Relaxed surfaces of CaO (P63/mmc)

Miller indices refer to the conventional cell with roughly a = 4.0 Å, c = 4.8 Å. A slab's termination, or an adsorbate's site, needn't be the most stable one. Unless it was free, the lattice is the bulk crystal's, which may come from another functional.

A (0001) slab (6 Ca and 6 O atoms), relaxed in r2SCAN:
12
Lattice="3.9812 0 0 -1.9906 3.4478 0 0 0 26.9456" pbc="T T F"
Ca 0 2.299 7.542
O 1.991 1.149 7.565
Ca 1.991 1.149 9.895
O 0 2.299 9.881
O 1.991 1.149 12.285
Ca 0 2.299 12.279
Ca 1.991 1.149 14.666
O 0 2.299 14.66
O 1.991 1.149 17.064
Ca 0 2.299 17.05
Ca 1.991 1.149 19.404
O 0 2.299 19.38

A (10-10) slab (10 Ca and 10 O atoms), relaxed in r2SCAN:
20
Lattice="3.9812 0 0 0 4.7702 0 0 0 29.9605" pbc="T T F"
O 1.991 1.193 7.603
Ca 1.991 3.578 7.578
O 0 3.578 8.641
Ca 0 1.193 8.656
O 0 1.193 10.971
Ca 0 3.578 10.966
Ca 1.991 1.193 12.107
O 1.991 3.578 12.104
O 1.991 1.193 14.408
Ca 1.991 3.578 14.406
Ca 0 1.193 15.554
O 0 3.578 15.553
O 0 1.193 17.857
Ca 0 3.578 17.854
Ca 1.991 1.193 18.994
O 1.991 3.578 18.989
O 1.991 1.193 21.32
Ca 1.991 3.578 21.304
Ca 0 1.193 22.383
O 0 3.578 22.357

A (11-20) slab (14 Ca and 14 O atoms), relaxed in r2SCAN:
28
Lattice="4.7702 0 0 0 6.8956 0 0 0 26.9635" pbc="T T F"
Ca 1.193 2.328 7.555
O 3.578 2.362 7.589
O 1.193 4.533 7.589
Ca 3.578 4.568 7.555
O 1.193 1.158 9.486
Ca 3.578 1.155 9.5
Ca 1.193 5.741 9.5
O 3.578 5.737 9.486
Ca 1.193 2.302 11.491
O 3.578 2.298 11.496
O 1.193 4.598 11.496
Ca 3.578 4.594 11.491
Ca 3.578 1.148 13.482
O 1.193 1.151 13.482
Ca 1.193 5.747 13.482
O 3.578 5.744 13.482
Ca 1.193 2.302 15.473
O 3.578 2.298 15.468
O 1.193 4.598 15.468
Ca 3.578 4.594 15.473
O 1.193 1.158 17.478
Ca 3.578 1.155 17.464
Ca 1.193 5.741 17.464
O 3.578 5.737 17.478
Ca 1.193 2.328 19.409
O 3.578 2.362 19.375
O 1.193 4.533 19.375
Ca 3.578 4.568 19.409

A (21-30) slab (16 Ca and 16 O atoms), relaxed in r2SCAN:
32
Lattice="4.7702 0 0 0 10.5332 0 0 0 24.5764" pbc="T T F"
O 3.578 8.141 7.643
Ca 1.193 8.172 7.602
O 1.193 6.013 8.033
Ca 3.578 5.968 8.001
Ca 1.193 1.502 8.849
O 3.578 1.494 8.872
O 1.193 9.799 9.196
Ca 3.578 9.784 9.214
Ca 1.193 5.232 10.147
O 3.578 5.233 10.134
O 1.193 2.951 10.564
Ca 3.578 2.967 10.57
Ca 1.193 9.048 11.402
O 3.578 9.051 11.408
O 1.193 6.795 11.825
Ca 3.578 6.798 11.823
Ca 1.193 2.231 12.754
O 3.578 2.233 12.751
O 1.193 10.51 13.168
Ca 3.578 10.514 13.174
Ca 1.193 6.062 14.006
O 3.578 6.077 14.013
O 1.193 3.795 14.442
Ca 3.578 3.796 14.43
Ca 1.193 9.778 15.362
O 3.578 9.763 15.38
O 1.193 7.535 15.704
Ca 3.578 7.526 15.727
O 3.578 3.015 16.543
Ca 1.193 3.06 16.575
O 1.193 0.887 16.934
Ca 3.578 0.857 16.974
